Relaxed surfaces of Fe2Al (P-3m1)

Miller indices refer to the conventional cell with roughly a = 4.1 Å, c = 2.6 Å. A slab's termination, or an adsorbate's site, needn't be the most stable one. Unless it was free, the lattice is the bulk crystal's, which may come from another functional.

A (01-11) slab with H added as an adsorbate (Al15Fe30H, net moment 67.5 μB), relaxed in RPBE with the first 24 atoms held:
46
Lattice="-6.1618 4.4057 0 -6.1618 -4.4057 0 0 0 22.725" pbc="T T F"
Al -6.162 -2.851 5.745
Al -8.216 1.555 5.745
Al -4.108 1.555 5.745
Fe -10.27 0.085 5.967
Fe -6.162 0.085 5.967
Fe -2.054 0.085 5.967
Fe -8.216 -1.273 6.105
Fe -4.108 -1.273 6.105
Fe -6.162 3.133 6.105
Fe -8.216 -2.861 7.961
Fe -4.108 -2.861 7.961
Al -10.27 -1.377 8
Al -6.162 -1.377 8
Al -2.054 -1.377 8
Fe -6.162 1.545 7.961
Fe -6.162 -4.204 8.102
Fe -8.216 0.201 8.102
Fe -4.108 0.201 8.102
Fe -8.216 -1.341 10.028
Fe -4.108 -1.341 10.028
Fe -6.162 3.065 10.028
Al -10.27 0.194 10.112
Al -6.162 0.194 10.112
Al -2.054 0.194 10.112
Fe -6.162 -2.682 10.188
Fe -8.215 1.726 10.198
Fe -4.107 1.731 10.203
Fe -6.171 -4.215 12.127
Fe -8.214 0.184 12.133
Fe -4.107 0.181 12.126
Al -4.108 -2.656 12.223
Al -8.229 -2.633 12.214
Al -6.163 1.764 12.224
Fe -6.159 -1.166 12.253
Fe -2.058 -1.165 12.284
Fe -10.282 -1.143 12.28
Fe -6.183 -2.729 14.114
Fe -4.124 1.665 14.125
Fe -6.161 0.278 14.246
Fe -8.231 1.644 14.165
Fe -10.279 0.315 14.319
Fe -2.062 0.334 14.261
Al -8.237 -1.174 14.477
Al -4.095 -1.156 14.461
Al -6.185 3.246 14.46
H -9.435 1.374 15.371

A (01-11) slab with Cl added as an adsorbate (Al15ClFe30, net moment 67.9 μB), relaxed in RPBE with the first 24 atoms held:
46
Lattice="-6.1618 4.4057 0 -6.1618 -4.4057 0 0 0 22.725" pbc="T T F"
Al -6.162 -2.851 5.745
Al -8.216 1.555 5.745
Al -4.108 1.555 5.745
Fe -10.27 0.085 5.967
Fe -6.162 0.085 5.967
Fe -2.054 0.085 5.967
Fe -8.216 -1.273 6.105
Fe -4.108 -1.273 6.105
Fe -6.162 3.133 6.105
Fe -8.216 -2.861 7.961
Fe -4.108 -2.861 7.961
Al -10.27 -1.377 8
Al -6.162 -1.377 8
Al -2.054 -1.377 8
Fe -6.162 1.545 7.961
Fe -6.162 -4.204 8.102
Fe -8.216 0.201 8.102
Fe -4.108 0.201 8.102
Fe -8.216 -1.341 10.028
Fe -4.108 -1.341 10.028
Fe -6.162 3.065 10.028
Al -10.27 0.194 10.112
Al -6.162 0.194 10.112
Al -2.054 0.194 10.112
Fe -6.162 -2.688 10.21
Fe -8.216 1.733 10.192
Fe -4.108 1.733 10.192
Fe -8.222 0.189 12.099
Fe -4.102 0.189 12.099
Fe -6.162 -4.221 12.204
Al -8.21 -2.639 12.232
Al -4.114 -2.639 12.232
Al -6.162 1.756 12.195
Fe -6.162 -1.152 12.269
Fe -10.27 -1.148 12.282
Fe -2.054 -1.148 12.282
Fe -8.256 1.64 14.102
Fe -4.067 1.64 14.102
Fe -6.162 -2.595 14.173
Fe -10.344 0.305 14.297
Fe -6.162 0.331 14.26
Fe -1.98 0.305 14.297
Al -8.256 -1.089 14.438
Al -4.068 -1.089 14.438
Al -6.162 3.034 14.527
Cl -6.162 -3.965 16.193

A (01-11) slab with Cl added as an adsorbate (Al15ClFe30, net moment 67.9 μB), relaxed in RPBE with the first 24 atoms held:
46
Lattice="-6.1618 4.4057 0 -6.1618 -4.4057 0 0 0 22.725" pbc="T T F"
Al -6.162 -2.851 5.745
Al -8.216 1.555 5.745
Al -4.108 1.555 5.745
Fe -10.27 0.085 5.967
Fe -6.162 0.085 5.967
Fe -2.054 0.085 5.967
Fe -8.216 -1.273 6.105
Fe -4.108 -1.273 6.105
Fe -6.162 3.133 6.105
Fe -8.216 -2.861 7.961
Fe -4.108 -2.861 7.961
Al -10.27 -1.377 8
Al -6.162 -1.377 8
Al -2.054 -1.377 8
Fe -6.162 1.545 7.961
Fe -6.162 -4.204 8.102
Fe -8.216 0.201 8.102
Fe -4.108 0.201 8.102
Fe -8.216 -1.341 10.028
Fe -4.108 -1.341 10.028
Fe -6.162 3.065 10.028
Al -10.27 0.194 10.112
Al -6.162 0.194 10.112
Al -2.054 0.194 10.112
Fe -6.162 -2.679 10.204
Fe -8.215 1.727 10.205
Fe -4.108 1.733 10.181
Fe -6.167 -4.228 12.144
Fe -8.21 0.178 12.145
Fe -4.107 0.208 12.093
Al -8.209 -2.627 12.193
Al -6.167 1.779 12.192
Al -4.107 -2.679 12.268
Fe -10.269 -1.154 12.256
Fe -6.139 -1.167 12.297
Fe -2.075 -1.167 12.298
Fe -4.108 1.696 14.109
Fe -6.108 -2.763 14.169
Fe -6.198 0.373 14.234
Fe -2.017 0.375 14.235
Fe -8.267 1.64 14.171
Fe -10.269 0.135 14.333
Al -4.107 -0.968 14.412
Al -8.152 -1.222 14.471
Al -6.226 3.185 14.469
Cl -4.11 -2.773 16.167
